Relaxed structures: RaCo2F6

One point defect at a time was put into RaCo2F6: Co vacancy; Li interstitial. The perfect cell has 27 atoms. Its lattice was held, and the atoms relaxed.

RaCo2F6 (P-31m), spin-polarized, relaxed in PBEsol (VASP):
{"group": "P-31m", "cell": {"a": 5.349, "c": 5.754}, "sites": [["Co", "2d", "1/3", "2/3", 0.5], ["F", "6k", 0, 0.3712, 0.3035], ["Ra", "1a", 0, 0, 0]]}

A neutral Co vacancy in RaCo2F6 (P-31m), 27-atom cell, spin-polarized, relaxed in PBEsol (VASP):
{"group": "R32", "cell": {"a": 9.265, "c": 17.263}, "sites": [["Co", "6c", 0, 0, 0.1576], ["Co", "9e", 0, 0.3257, 0.5], ["F", "18f", 0.0569, 0.2318, 0.5839], ["F", "18f", 0.0852, 0.2015, 0.2214], ["F", "18f", 0.0958, 0.2169, 0.8971], ["Ra", "9d", 0, 0.6439, 0]]}

A neutral Li interstitial in RaCo2F6 (P-31m), 27-atom cell, spin-polarized, relaxed in PBEsol (VASP):
{"group": "R32", "cell": {"a": 9.265, "c": 17.263}, "sites": [["Co", "3b", 0, 0, 0.5], ["Co", "6c", 0, 0, 0.1565], ["Co", "9e", 0, 0.6588, 0.5], ["F", "18f", 0.0628, 0.8678, 0.2283], ["F", "18f", 0.0703, 0.8642, 0.57], ["F", "18f", 0.0868, 0.8876, 0.9179], ["Li", "3a", 0, 0, 0], ["Ra", "9d", 0, 0.3701, 0]]}
